Relaxed crystal structures

Cd2SnGeN4 (Pmn21), relaxed in HSE06:
{"group": "Pmn2_1", "cell": {"a": 6.604, "b": 6.16, "c": 5.587}, "sites": [["Cd", "4b", 0.2482, 0.1625, 0], ["Sn", "2a", 0, 0.3544, 0.5015], ["Ge", "2a", 0, 0.6603, 0.0022], ["N", "2a", 0, 0.3846, 0.868], ["N", "2a", 0, 0.6478, 0.3334], ["N", "4b", 0.2356, 0.8095, 0.9059]]}

PbZn2GeN4 (Pmn21), relaxed in HSE06:
{"group": "Pmn2_1", "cell": {"a": 6.601, "b": 5.753, "c": 5.4}, "sites": [["Zn", "4b", 0.2489, 0.1662, 0], ["Pb", "2a", 0, 0.341, 0.5012], ["Ge", "2a", 0, 0.6752, 0.0026], ["N", "2a", 0, 0.3631, 0.9035], ["N", "2a", 0, 0.6867, 0.3469], ["N", "4b", 0.226, 0.8318, 0.8793]]}

Cd2SnSiN4 (Pmn21), relaxed in HSE06:
{"group": "Pmn2_1", "cell": {"a": 6.446, "b": 6.086, "c": 5.507}, "sites": [["Cd", "4b", 0.2477, 0.1622, 0], ["Sn", "2a", 0, 0.3597, 0.5021], ["Si", "2a", 0, 0.6621, 0.0022], ["N", "2a", 0, 0.3999, 0.8727], ["N", "2a", 0, 0.648, 0.3175], ["N", "4b", 0.2268, 0.8049, 0.9101]]}

CdSiN2 (Pmc21), relaxed in HSE06:
{"group": "Pmc2_1", "cell": {"a": 3.024, "b": 5.928, "c": 5.266}, "sites": [["Cd", "2b", 0.5, 0.1667, 0], ["Si", "2a", 0, 0.6465, 0.0029], ["N", "2a", 0, 0.6, 0.328], ["N", "2b", 0.5, 0.7945, 0.929]]}
